Relaxed structures from a DFT study of C at the Σ5 (001) twist grain boundary in bcc Mo

They can include metastable forms and reference structures, such as a clean host or a free molecule. Learned potentials proposed many of the starting structures, and made any amorphous part.

A periodic cell (CMo164), relaxed in r2SCAN with the first 32 atoms held:
165
Lattice="9.9636 0 0 0 9.9636 0 -1.9842 1.9842 26.1971" pbc="T T T"
Mo 8.542 0.077 0
Mo 5.398 1.915 0
Mo 3.56 5.059 0
Mo 0.416 6.897 0
Mo 2.547 2.244 0.391
Mo 6.412 4.729 0.389
Mo 7.529 7.226 0.391
Mo 1.431 9.711 0.389
Mo 3.637 0.346 1.726
Mo 0.344 1.646 1.73
Mo 8.619 5.328 1.726
Mo 5.326 6.629 1.73
Mo 7.367 2.426 1.924
Mo 4.48 3.487 1.946
Mo 1.596 4.55 1.923
Mo 2.384 7.408 1.924
Mo 9.462 8.469 1.946
Mo 6.578 9.532 1.923
Mo 4.986 2.981 24.251
Mo 1.066 5.079 24.274
Mo 3.925 5.868 24.273
Mo 0.004 7.963 24.251
Mo 6.049 10.062 24.274
Mo -1.057 10.85 24.273
Mo 1.845 2.138 24.471
Mo -1.837 3.827 24.467
Mo 6.827 7.12 24.471
Mo 3.145 8.81 24.467
Mo 6.228 4.914 25.808
Mo -1.239 6.03 25.807
Mo 1.246 9.896 25.808
Mo 3.743 11.012 25.807
Mo 8.492 0.493 3.408
Mo 5.453 1.494 3.401
Mo 2.48 2.448 3.399
Mo 9.465 3.485 3.405
Mo 6.479 4.515 3.391
Mo 3.505 5.47 3.419
Mo 0.477 6.474 3.412
Mo 7.467 7.422 3.387
Mo 4.477 8.46 3.403
Mo 1.498 9.497 3.393
Mo 3.484 0.478 4.937
Mo 0.5 1.498 4.944
Mo 8.472 5.457 4.943
Mo 5.473 6.474 4.936
Mo 6.481 9.453 4.936
Mo 7.471 2.482 4.975
Mo 4.48 3.482 4.997
Mo 1.497 4.474 5
Mo 2.481 7.459 4.987
Mo 9.472 8.458 4.996
Mo 5.466 1.495 6.511
Mo -0.491 3.476 6.542
Mo 6.472 4.471 6.531
Mo 0.501 6.461 6.549
Mo 7.483 7.435 6.521
Mo 4.465 8.439 6.529
Mo 1.491 9.457 6.54
Mo 8.492 10.45 6.535
Mo 2.486 2.478 6.554
Mo 3.487 5.456 6.563
Mo 6.482 9.446 7.916
Mo 0.499 1.474 8.1
Mo 7.49 2.478 8.091
Mo 8.46 5.465 8.104
Mo 5.477 6.457 8.088
Mo 2.496 7.452 8.12
Mo 3.474 10.439 8.094
Mo 4.478 3.466 8.15
Mo 1.491 4.472 8.167
Mo -0.49 8.441 8.155
Mo 5.506 1.436 9.598
Mo 2.512 2.504 9.719
Mo -0.479 3.452 9.675
Mo 6.454 4.443 9.656
Mo 3.472 5.415 9.716
Mo 0.488 6.463 9.667
Mo 7.469 7.515 9.714
Mo 4.576 8.471 9.714
Mo 1.463 9.448 9.678
Mo 8.393 10.367 9.754
C 6.489 9.431 10.002
Mo 0.481 1.477 11.154
Mo 7.602 2.586 11.226
Mo 8.343 5.359 11.185
Mo 5.466 6.371 11.154
Mo 2.618 7.543 11.177
Mo 3.353 10.373 11.217
Mo 4.766 3.183 11.431
Mo 1.266 4.681 11.399
Mo -0.284 8.25 11.433
Mo 5.998 10.08 11.882
Mo 2.405 2.793 12.649
Mo 3.544 5.188 12.693
Mo 7.369 7.749 12.662
Mo 8.511 10.173 12.714
Mo -0.343 2.987 13.182
Mo 6.323 4.999 13.2
Mo 4.687 7.966 13.174
Mo 1.309 9.958 13.192
Mo -0.794 5.94 13.468
Mo 1.791 7.032 13.478
Mo 6.791 2.118 13.572
Mo 4.08 10.971 13.602
Mo 1.12 4.879 14.832
Mo -0.118 8.089 14.842
Mo 4.847 3.143 14.886
Mo 6.066 9.878 14.931
Mo 1.93 1.935 15.042
Mo 7.973 4.015 15.044
Mo 4.042 6.072 15.035
Mo 6.931 6.927 15.013
Mo 2.987 8.972 15.036
Mo -0.954 11.055 15.045
Mo 6.941 2.005 16.546
Mo -0.008 3.021 16.521
Mo 2.98 4.004 16.522
Mo 5.984 4.987 16.535
Mo -0.961 5.994 16.511
Mo 1.958 6.986 16.507
Mo 4.974 8.002 16.526
Mo 7.972 8.977 16.512
Mo 0.999 9.953 16.525
Mo 4.007 10.975 16.566
Mo 1.989 2 18.112
Mo 4.97 3.005 18.069
Mo 7.972 3.997 18.111
Mo 1.003 4.993 18.058
Mo 3.985 5.991 18.1
Mo 6.974 6.982 18.1
Mo -0.01 7.981 18.058
Mo 2.985 8.974 18.111
Mo 5.983 9.972 18.085
Mo -0.995 10.969 18.101
Mo 1.987 6.982 19.65
Mo 6.972 2.001 19.661
Mo -0.002 2.998 19.662
Mo 2.988 3.99 19.657
Mo 5.982 4.987 19.672
Mo -0.996 5.985 19.658
Mo 4.98 7.977 19.663
Mo 7.973 8.968 19.654
Mo 1 9.967 19.667
Mo 3.984 10.966 19.676
Mo 4.984 2.994 21.206
Mo 0.997 4.99 21.208
Mo 3.986 5.977 21.22
Mo 0.001 7.974 21.203
Mo 5.98 9.97 21.217
Mo -0.996 10.958 21.219
Mo 1.985 1.995 21.261
Mo 7.984 3.985 21.261
Mo 6.967 6.977 21.257
Mo 3.001 8.965 21.262
Mo 6.975 2.012 22.788
Mo 0.003 2.988 22.796
Mo 2.995 3.961 22.79
Mo 6.02 4.987 22.809
Mo -1.03 5.971 22.803
Mo 1.993 6.992 22.786
Mo 4.985 7.969 22.796
Mo 7.977 8.943 22.791
Mo 1.037 9.966 22.807
Mo 3.949 10.952 22.807

A periodic cell (CMo164), relaxed in r2SCAN with the first 32 atoms held:
165
Lattice="9.9636 0 0 0 9.9636 0 -1.9842 1.9842 26.1971" pbc="T T T"
Mo 8.542 0.077 0
Mo 5.398 1.915 0
Mo 3.56 5.059 0
Mo 0.416 6.897 0
Mo 2.547 2.244 0.391
Mo 6.412 4.729 0.389
Mo 7.529 7.226 0.391
Mo 1.431 9.711 0.389
Mo 3.637 0.346 1.726
Mo 0.344 1.646 1.73
Mo 8.619 5.328 1.726
Mo 5.326 6.629 1.73
Mo 7.367 2.426 1.924
Mo 4.48 3.487 1.946
Mo 1.596 4.55 1.923
Mo 2.384 7.408 1.924
Mo 9.462 8.469 1.946
Mo 6.578 9.532 1.923
Mo 4.986 2.981 24.251
Mo 1.066 5.079 24.274
Mo 3.925 5.868 24.273
Mo 0.004 7.963 24.251
Mo 6.049 10.062 24.274
Mo -1.057 10.85 24.273
Mo 1.845 2.138 24.471
Mo -1.837 3.827 24.467
Mo 6.827 7.12 24.471
Mo 3.145 8.81 24.467
Mo 6.228 4.914 25.808
Mo -1.239 6.03 25.807
Mo 1.246 9.896 25.808
Mo 3.743 11.012 25.807
Mo 8.49 0.498 3.418
Mo 5.458 1.496 3.401
Mo 2.48 2.455 3.39
Mo 9.463 3.491 3.405
Mo 6.481 4.528 3.39
Mo 3.504 5.486 3.406
Mo 0.472 6.483 3.412
Mo 7.466 7.442 3.401
Mo 4.482 8.473 3.403
Mo 1.496 9.505 3.393
Mo 3.483 0.492 4.935
Mo 0.488 1.511 4.944
Mo 4.484 3.493 4.947
Mo 8.47 5.48 4.945
Mo 5.475 6.496 4.936
Mo 7.471 2.497 4.977
Mo 1.491 4.492 4.988
Mo 2.482 7.484 4.982
Mo 9.465 8.476 5.007
Mo 6.482 9.466 4.99
Mo 5.484 1.491 6.51
Mo 2.465 2.494 6.528
Mo 9.466 3.495 6.546
Mo 6.491 4.513 6.524
Mo 3.474 5.51 6.527
Mo 0.485 6.489 6.549
Mo 4.483 8.48 6.535
Mo 1.483 9.475 6.537
Mo 8.471 0.502 6.563
Mo 7.471 7.487 6.556
Mo 4.476 3.499 7.92
Mo 0.49 1.512 8.101
Mo 7.481 2.508 8.101
Mo 8.458 5.495 8.113
Mo 5.475 6.492 8.087
Mo 2.493 7.482 8.111
Mo 6.479 9.479 8.149
Mo 3.464 10.469 8.084
Mo 1.483 4.505 8.152
Mo -0.498 8.474 8.169
Mo 5.448 1.549 9.597
Mo -0.47 3.499 9.685
Mo 6.384 4.476 9.706
Mo 3.485 5.429 9.717
Mo 0.503 6.486 9.667
Mo 7.483 7.529 9.714
Mo 4.503 8.503 9.662
Mo 1.472 9.494 9.67
Mo 8.444 10.442 9.722
Mo 2.56 2.577 9.751
C 4.466 3.515 10.003
Mo 0.514 1.508 11.154
Mo 7.601 2.572 11.213
Mo 8.334 5.399 11.185
Mo 5.49 6.57 11.152
Mo 2.611 7.586 11.182
Mo 3.355 10.358 11.229
Mo 1.278 4.697 11.433
Mo -0.273 8.266 11.396
Mo 6.195 9.762 11.434
Mo 4.957 2.868 11.882
Mo 2.451 2.776 12.714
Mo 3.588 5.199 12.664
Mo 7.412 7.761 12.689
Mo 8.557 10.156 12.651
Mo -0.302 2.987 13.195
Mo 6.278 4.98 13.18
Mo 4.643 7.946 13.196
Mo 1.346 9.961 13.184
Mo -0.788 5.921 13.479
Mo 1.798 7.01 13.466
Mo 6.887 1.977 13.598
Mo 4.177 10.827 13.575
Mo 1.121 4.855 14.838
Mo -0.117 8.065 14.838
Mo 4.902 3.066 14.933
Mo 6.123 9.8 14.881
Mo 1.959 1.887 15.046
Mo 7.982 3.975 15.035
Mo 4.038 6.018 15.014
Mo 6.926 6.872 15.036
Mo 2.996 8.932 15.045
Mo -0.925 11.009 15.042
Mo 0.005 2.992 16.52
Mo 2.996 3.965 16.511
Mo 5.994 4.941 16.531
Mo -0.954 5.958 16.512
Mo 1.965 6.95 16.506
Mo 4.984 7.956 16.531
Mo 7.988 8.94 16.523
Mo 1.012 9.924 16.527
Mo 6.961 1.968 16.561
Mo 4.028 10.939 16.551
Mo 2.002 1.972 18.109
Mo 4.983 2.974 18.082
Mo 7.983 3.967 18.111
Mo 1.013 4.964 18.061
Mo 3.996 5.959 18.093
Mo 6.985 6.95 18.108
Mo 0.001 7.952 18.056
Mo 2.996 8.943 18.112
Mo 5.997 9.941 18.072
Mo -0.982 10.942 18.105
Mo 1.997 6.959 19.649
Mo 6.983 1.978 19.667
Mo 0.008 2.974 19.662
Mo 2.996 3.967 19.655
Mo 5.991 4.963 19.669
Mo -0.986 5.962 19.66
Mo 4.989 7.953 19.667
Mo 7.98 8.945 19.658
Mo 1.01 9.944 19.668
Mo 3.994 10.942 19.67
Mo 4.989 2.976 21.209
Mo 1.005 4.973 21.211
Mo 3.991 5.961 21.216
Mo 0.008 7.956 21.202
Mo 5.986 9.953 21.214
Mo -0.989 10.943 21.222
Mo 1.991 1.98 21.259
Mo 7.99 3.97 21.261
Mo 6.973 6.961 21.261
Mo 3.006 8.95 21.261
Mo 6.979 2.003 22.789
Mo 0.007 2.979 22.796
Mo 2.998 3.953 22.791
Mo 6.024 4.976 22.808
Mo -1.026 5.962 22.803
Mo 1.997 6.984 22.785
Mo 4.987 7.958 22.797
Mo 7.98 8.934 22.791
Mo 1.041 9.958 22.808
Mo 3.954 10.942 22.806

A periodic cell (CMo164), relaxed in r2SCAN with the first 32 atoms held:
165
Lattice="9.9636 0 0 0 9.9636 0 -1.9842 1.9842 26.1971" pbc="T T T"
Mo 8.542 0.077 0
Mo 5.398 1.915 0
Mo 3.56 5.059 0
Mo 0.416 6.897 0
Mo 2.547 2.244 0.391
Mo 6.412 4.729 0.389
Mo 7.529 7.226 0.391
Mo 1.431 9.711 0.389
Mo 3.637 0.346 1.726
Mo 0.344 1.646 1.73
Mo 8.619 5.328 1.726
Mo 5.326 6.629 1.73
Mo 7.367 2.426 1.924
Mo 4.48 3.487 1.946
Mo 1.596 4.55 1.923
Mo 2.384 7.408 1.924
Mo 9.462 8.469 1.946
Mo 6.578 9.532 1.923
Mo 4.986 2.981 24.251
Mo 1.066 5.079 24.274
Mo 3.925 5.868 24.273
Mo 0.004 7.963 24.251
Mo 6.049 10.062 24.274
Mo -1.057 10.85 24.273
Mo 1.845 2.138 24.471
Mo -1.837 3.827 24.467
Mo 6.827 7.12 24.471
Mo 3.145 8.81 24.467
Mo 6.228 4.914 25.808
Mo -1.239 6.03 25.807
Mo 1.246 9.896 25.808
Mo 3.743 11.012 25.807
Mo 8.492 0.511 3.417
Mo 5.461 1.512 3.414
Mo 2.49 2.468 3.4
Mo 9.47 3.5 3.397
Mo 6.486 4.534 3.39
Mo 3.513 5.491 3.412
Mo 0.48 6.494 3.405
Mo 7.469 7.452 3.394
Mo 4.49 8.485 3.402
Mo 1.504 9.519 3.389
Mo 3.496 0.519 4.948
Mo 0.504 1.53 4.937
Mo 8.475 5.503 4.928
Mo 5.483 6.517 4.94
Mo 7.479 2.521 4.986
Mo 4.495 3.514 4.999
Mo 1.509 4.51 4.987
Mo 2.494 7.505 4.974
Mo 9.473 8.504 4.994
Mo 6.487 9.499 4.993
Mo -0.479 3.529 6.506
Mo 6.484 4.53 6.528
Mo 0.505 6.52 6.525
Mo 7.482 7.527 6.534
Mo 4.492 8.513 6.525
Mo 1.5 9.511 6.529
Mo 8.482 0.544 6.568
Mo 5.491 1.538 6.554
Mo 2.513 2.533 6.552
Mo 3.502 5.514 6.554
Mo 0.526 1.543 8.075
Mo 7.508 2.568 8.108
Mo 1.526 4.541 8.134
Mo 8.476 5.56 8.051
Mo 5.492 6.522 8.077
Mo 2.511 7.52 8.084
Mo -0.483 8.528 8.143
Mo 6.48 9.532 8.149
Mo 3.498 10.527 8.099
Mo 4.511 3.532 8.163
Mo -0.443 3.576 9.558
Mo 0.537 6.539 9.617
Mo 4.476 8.507 9.617
Mo 5.573 1.548 9.693
Mo 2.544 2.592 9.721
Mo 6.479 4.54 9.657
Mo 3.49 5.472 9.721
Mo 7.475 7.645 9.677
Mo 1.473 9.524 9.661
Mo 8.432 10.569 9.797
Mo 8.34 5.69 11.02
Mo 0.55 1.564 11.135
Mo 5.477 6.525 11.131
Mo 2.609 7.587 11.168
Mo 3.392 10.432 11.151
C 7.058 1.268 11.338
Mo 4.806 3.326 11.437
Mo -0.236 8.311 11.385
Mo 1.123 4.678 11.462
Mo 8.025 3.101 11.581
Mo 5.992 9.524 11.611
Mo 3.485 5.201 12.598
Mo 8.561 10.19 12.616
Mo 2.506 2.758 12.68
Mo 7.479 7.74 12.739
Mo 1.383 9.926 13.132
Mo 6.227 5.03 13.205
Mo 4.65 7.83 13.298
Mo -0.827 5.709 13.424
Mo 6.729 1.944 13.469
Mo -0.087 2.754 13.47
Mo 1.733 6.98 13.46
Mo 4.143 10.827 13.529
Mo 4.859 3.045 14.816
Mo -0.151 8.003 14.809
Mo 1.107 4.801 14.855
Mo 6.064 9.758 14.869
Mo 7.949 3.868 14.958
Mo 4.001 5.975 15.03
Mo 6.922 6.803 15.028
Mo 2.955 8.876 15.04
Mo 1.97 1.84 15.07
Mo -0.976 10.901 15.064
Mo 6.921 1.918 16.506
Mo 2.97 3.919 16.519
Mo 5.971 4.891 16.514
Mo -0.975 5.893 16.482
Mo 1.933 6.906 16.508
Mo 4.957 7.909 16.53
Mo 7.953 8.883 16.508
Mo 0.991 9.871 16.53
Mo 4 10.89 16.53
Mo -0.023 2.921 16.556
Mo 1.983 1.934 18.116
Mo 4.961 2.936 18.052
Mo 7.96 3.923 18.085
Mo 0.991 4.924 18.063
Mo 3.977 5.923 18.095
Mo 6.966 6.906 18.096
Mo -0.024 7.906 18.052
Mo 2.979 8.907 18.11
Mo 5.977 9.904 18.064
Mo -1.006 10.899 18.104
Mo 6.964 1.949 19.647
Mo -1.005 5.929 19.65
Mo -0.012 2.944 19.669
Mo 2.981 3.937 19.654
Mo 5.974 4.933 19.662
Mo 1.979 6.928 19.651
Mo 4.972 7.923 19.66
Mo 7.961 8.914 19.651
Mo 0.99 9.913 19.665
Mo 3.98 10.915 19.666
Mo 4.978 2.954 21.201
Mo 0.992 4.952 21.209
Mo 3.982 5.94 21.215
Mo -0.006 7.933 21.2
Mo 5.976 9.932 21.211
Mo -1.002 10.92 21.217
Mo 1.98 1.96 21.26
Mo 7.977 3.949 21.252
Mo 6.963 6.94 21.253
Mo 2.996 8.93 21.258
Mo 6.971 1.992 22.782
Mo -0.002 2.966 22.794
Mo 2.991 3.943 22.79
Mo 6.018 4.964 22.804
Mo -1.033 5.95 22.8
Mo 1.99 6.974 22.785
Mo 4.982 7.949 22.793
Mo 7.973 8.924 22.79
Mo 1.035 9.945 22.805
Mo 3.948 10.932 22.806

A periodic cell (CMo164), relaxed in r2SCAN with the first 32 atoms held:
165
Lattice="9.9636 0 0 0 9.9636 0 -1.9842 1.9842 26.1971" pbc="T T T"
Mo 8.542 0.077 0
Mo 5.398 1.915 0
Mo 3.56 5.059 0
Mo 0.416 6.897 0
Mo 2.547 2.244 0.391
Mo 6.412 4.729 0.389
Mo 7.529 7.226 0.391
Mo 1.431 9.711 0.389
Mo 3.637 0.346 1.726
Mo 0.344 1.646 1.73
Mo 8.619 5.328 1.726
Mo 5.326 6.629 1.73
Mo 7.367 2.426 1.924
Mo 4.48 3.487 1.946
Mo 1.596 4.55 1.923
Mo 2.384 7.408 1.924
Mo 9.462 8.469 1.946
Mo 6.578 9.532 1.923
Mo 4.986 2.981 24.251
Mo 1.066 5.079 24.274
Mo 3.925 5.868 24.273
Mo 0.004 7.963 24.251
Mo 6.049 10.062 24.274
Mo -1.057 10.85 24.273
Mo 1.845 2.138 24.471
Mo -1.837 3.827 24.467
Mo 6.827 7.12 24.471
Mo 3.145 8.81 24.467
Mo 6.228 4.914 25.808
Mo -1.239 6.03 25.807
Mo 1.246 9.896 25.808
Mo 3.743 11.012 25.807
Mo 8.476 0.494 3.415
Mo 5.446 1.495 3.406
Mo 2.47 2.451 3.389
Mo 9.448 3.484 3.405
Mo 6.467 4.522 3.388
Mo 3.494 5.477 3.409
Mo 0.462 6.478 3.406
Mo 7.453 7.434 3.396
Mo 4.47 8.468 3.401
Mo 1.483 9.503 3.391
Mo 3.465 0.487 4.934
Mo 0.469 1.503 4.938
Mo 8.445 5.466 4.939
Mo 5.455 6.485 4.936
Mo 7.443 2.487 4.983
Mo 4.458 3.484 4.983
Mo 1.471 4.481 4.981
Mo 2.461 7.471 4.976
Mo 9.439 8.465 4.996
Mo 6.457 9.463 4.984
Mo 5.439 1.491 6.54
Mo 2.448 2.487 6.524
Mo 9.427 3.48 6.543
Mo 6.437 4.485 6.527
Mo 3.452 5.476 6.531
Mo 0.459 6.473 6.534
Mo 7.441 7.469 6.542
Mo 4.455 8.464 6.531
Mo 1.455 9.466 6.53
Mo 8.434 10.457 6.553
Mo 0.441 1.491 8.084
Mo 7.424 2.483 8.115
Mo 4.428 3.481 8.108
Mo 1.439 4.487 8.125
Mo 8.418 5.47 8.1
Mo 5.438 6.478 8.089
Mo 2.455 7.473 8.095
Mo 6.437 9.465 8.132
Mo 3.436 10.456 8.08
Mo -0.538 8.451 8.151
Mo 2.411 2.514 9.646
Mo 6.392 4.492 9.645
Mo 3.416 5.476 9.643
Mo 0.438 6.46 9.645
Mo 5.409 1.471 9.66
Mo -0.562 3.462 9.7
Mo 7.431 7.493 9.701
Mo 4.468 8.465 9.669
Mo 1.435 9.462 9.662
Mo 8.401 10.421 9.708
Mo 0.449 1.479 11.135
Mo 7.358 2.537 11.207
Mo 4.465 3.43 11.219
Mo 8.303 5.358 11.196
Mo 5.43 6.47 11.176
Mo 2.548 7.555 11.16
Mo 3.354 10.423 11.156
Mo 1.298 4.667 11.341
Mo 6.335 9.559 11.334
Mo -0.341 8.243 11.372
Mo 2.338 2.768 12.692
C 5.645 2.803 12.733
Mo 3.454 5.311 12.71
Mo 7.394 7.669 12.704
Mo 8.612 10.128 12.674
Mo 4.475 8.194 12.986
Mo 6.406 4.792 13.083
Mo 1.488 9.909 13.118
Mo -0.276 2.981 13.16
Mo 4.377 1.113 13.378
Mo -0.744 5.886 13.486
Mo 1.756 7.072 13.514
Mo 7.123 1.92 13.759
Mo 1.198 4.835 14.817
Mo -0.134 8.11 14.844
Mo 6.161 9.752 14.829
Mo 4.954 3.157 14.904
Mo 2.05 1.899 15.022
Mo 4.112 6.093 15.001
Mo 6.952 6.867 15.031
Mo 3.061 9.007 15.035
Mo 8.077 4.013 15.09
Mo -0.78 10.979 15.099
Mo 0.073 3.006 16.547
Mo 3.045 4.002 16.515
Mo 6.041 4.967 16.536
Mo -0.902 5.98 16.518
Mo 2.011 6.977 16.492
Mo 5.024 7.982 16.518
Mo 8.026 8.955 16.545
Mo 1.078 9.943 16.538
Mo 4.104 10.972 16.493
Mo 7.01 1.98 16.58
Mo 2.052 1.993 18.103
Mo 5.022 2.998 18.065
Mo 8.023 3.985 18.128
Mo 1.057 4.986 18.056
Mo 4.032 5.986 18.087
Mo 7.018 6.965 18.104
Mo 0.04 7.968 18.055
Mo 3.041 8.969 18.103
Mo 6.031 9.957 18.059
Mo -0.935 10.96 18.126
Mo 2.027 6.975 19.644
Mo 7.013 1.993 19.669
Mo 0.043 2.988 19.669
Mo 3.028 3.985 19.654
Mo 6.02 4.977 19.669
Mo -0.955 5.975 19.662
Mo 5.016 7.969 19.662
Mo 8.009 8.959 19.663
Mo 1.044 9.957 19.668
Mo 4.027 10.962 19.654
Mo 5.011 2.988 21.205
Mo 1.029 4.985 21.21
Mo 4.014 5.973 21.214
Mo 0.03 7.969 21.202
Mo 6.006 9.965 21.21
Mo -0.967 10.952 21.228
Mo 2.013 1.99 21.258
Mo 8.011 3.98 21.266
Mo 6.992 6.973 21.259
Mo 3.029 8.961 21.258
Mo 6.989 2.008 22.791
Mo 0.018 2.986 22.797
Mo 3.009 3.958 22.789
Mo 6.034 4.982 22.808
Mo -1.016 5.968 22.803
Mo 2.008 6.99 22.783
Mo 4.998 7.966 22.795
Mo 7.99 8.939 22.792
Mo 1.054 9.963 22.807
Mo 3.966 10.949 22.8

A periodic cell (CMo164), relaxed in r2SCAN with the first 32 atoms held:
165
Lattice="9.9636 0 0 0 9.9636 0 -1.9842 1.9842 26.1971" pbc="T T T"
Mo 8.542 0.077 0
Mo 5.398 1.915 0
Mo 3.56 5.059 0
Mo 0.416 6.897 0
Mo 2.547 2.244 0.391
Mo 6.412 4.729 0.389
Mo 7.529 7.226 0.391
Mo 1.431 9.711 0.389
Mo 3.637 0.346 1.726
Mo 0.344 1.646 1.73
Mo 8.619 5.328 1.726
Mo 5.326 6.629 1.73
Mo 7.367 2.426 1.924
Mo 4.48 3.487 1.946
Mo 1.596 4.55 1.923
Mo 2.384 7.408 1.924
Mo 9.462 8.469 1.946
Mo 6.578 9.532 1.923
Mo 4.986 2.981 24.251
Mo 1.066 5.079 24.274
Mo 3.925 5.868 24.273
Mo 0.004 7.963 24.251
Mo 6.049 10.062 24.274
Mo -1.057 10.85 24.273
Mo 1.845 2.138 24.471
Mo -1.837 3.827 24.467
Mo 6.827 7.12 24.471
Mo 3.145 8.81 24.467
Mo 6.228 4.914 25.808
Mo -1.239 6.03 25.807
Mo 1.246 9.896 25.808
Mo 3.743 11.012 25.807
Mo 8.502 0.497 3.407
Mo 5.467 1.499 3.407
Mo 2.498 2.454 3.396
Mo 9.477 3.488 3.403
Mo 6.492 4.522 3.388
Mo 3.517 5.478 3.414
Mo 0.488 6.479 3.408
Mo 7.48 7.433 3.392
Mo 4.495 8.469 3.401
Mo 1.514 9.504 3.392
Mo 3.512 0.49 4.944
Mo 0.52 1.506 4.935
Mo 8.493 5.47 4.938
Mo 5.497 6.488 4.936
Mo 7.492 2.491 4.974
Mo 4.508 3.488 4.992
Mo 1.524 4.485 4.989
Mo 2.512 7.474 4.98
Mo 9.495 8.47 4.99
Mo 6.505 9.465 4.976
Mo 8.514 0.497 6.532
Mo 5.513 1.497 6.541
Mo 2.527 2.49 6.545
Mo -0.459 3.488 6.535
Mo 6.505 4.489 6.527
Mo 0.531 6.479 6.534
Mo 7.51 7.471 6.523
Mo 4.523 8.468 6.532
Mo 1.532 9.473 6.539
Mo 3.521 5.477 6.551
Mo 0.552 1.497 8.083
Mo 7.522 2.495 8.088
Mo 4.525 3.484 8.134
Mo 1.535 4.497 8.15
Mo 8.502 5.478 8.089
Mo 5.519 6.473 8.089
Mo 2.541 7.48 8.107
Mo -0.441 8.462 8.128
Mo 6.533 9.468 8.108
Mo 3.535 10.468 8.109
Mo 0.56 6.49 9.644
Mo 7.545 7.472 9.64
Mo 5.551 1.516 9.662
Mo 2.56 2.529 9.703
Mo -0.437 3.486 9.667
Mo 6.495 4.484 9.664
Mo 3.531 5.455 9.705
Mo 4.571 8.456 9.65
Mo 1.562 9.487 9.694
Mo 8.551 10.433 9.65
Mo 0.552 1.508 11.135
Mo 7.607 2.524 11.155
Mo 8.415 5.394 11.161
Mo 5.533 6.479 11.179
Mo 2.658 7.59 11.193
Mo 6.499 9.518 11.223
Mo 3.602 10.41 11.209
Mo 4.626 3.39 11.331
Mo -0.297 8.281 11.338
Mo 1.339 4.707 11.376
Mo 2.352 2.822 12.673
Mo 3.57 5.28 12.708
Mo 7.513 7.636 12.709
C 5.316 10.15 12.732
Mo 8.627 10.182 12.694
Mo 6.494 4.748 12.982
Mo -0.489 3.042 13.112
Mo 4.559 8.159 13.079
Mo 1.272 9.971 13.168
Mo 6.59 1.872 13.377
Mo -0.751 5.874 13.518
Mo 1.747 7.066 13.484
Mo 3.843 1.067 13.764
Mo 4.808 3.197 14.833
Mo 1.141 4.835 14.838
Mo -0.195 8.11 14.822
Mo 6.013 9.787 14.898
Mo 7.908 3.941 15.034
Mo 4.016 6.081 15.031
Mo 6.853 6.853 15
Mo -1.048 11.045 15.024
Mo 1.786 1.969 15.101
Mo 2.892 8.935 15.091
Mo 6.864 1.974 16.489
Mo -0.074 3.004 16.535
Mo 2.942 3.992 16.547
Mo 5.944 4.964 16.523
Mo -1.007 5.968 16.496
Mo 1.905 6.965 16.514
Mo 4.928 7.98 16.532
Mo 7.924 8.944 16.515
Mo 0.932 9.941 16.551
Mo 3.958 10.964 16.585
Mo 1.942 1.983 18.133
Mo 4.937 2.989 18.055
Mo 7.928 3.974 18.103
Mo 0.963 4.98 18.058
Mo 3.951 5.977 18.096
Mo 6.937 6.956 18.094
Mo -0.054 7.96 18.052
Mo 2.945 8.956 18.129
Mo 5.945 9.948 18.068
Mo -1.046 10.949 18.095
Mo 6.939 1.984 19.645
Mo -0.036 2.986 19.664
Mo 2.96 3.979 19.663
Mo 5.955 4.974 19.667
Mo -1.025 5.971 19.653
Mo 1.956 6.971 19.653
Mo 4.952 7.966 19.663
Mo 7.941 8.953 19.654
Mo 0.965 9.954 19.674
Mo 3.952 10.954 19.677
Mo 4.963 2.982 21.202
Mo 0.975 4.98 21.211
Mo 3.966 5.966 21.218
Mo -0.024 7.962 21.203
Mo 5.958 9.96 21.214
Mo -1.02 10.949 21.217
Mo 1.964 1.987 21.267
Mo 7.961 3.975 21.259
Mo 6.945 6.967 21.254
Mo 2.98 8.955 21.266
Mo 6.963 2.007 22.783
Mo -0.008 2.982 22.796
Mo 2.984 3.958 22.792
Mo 6.009 4.982 22.806
Mo -1.043 5.965 22.802
Mo 1.982 6.988 22.786
Mo 4.974 7.963 22.796
Mo 7.966 8.938 22.79
Mo 1.025 9.961 22.807
Mo 3.938 10.948 22.809
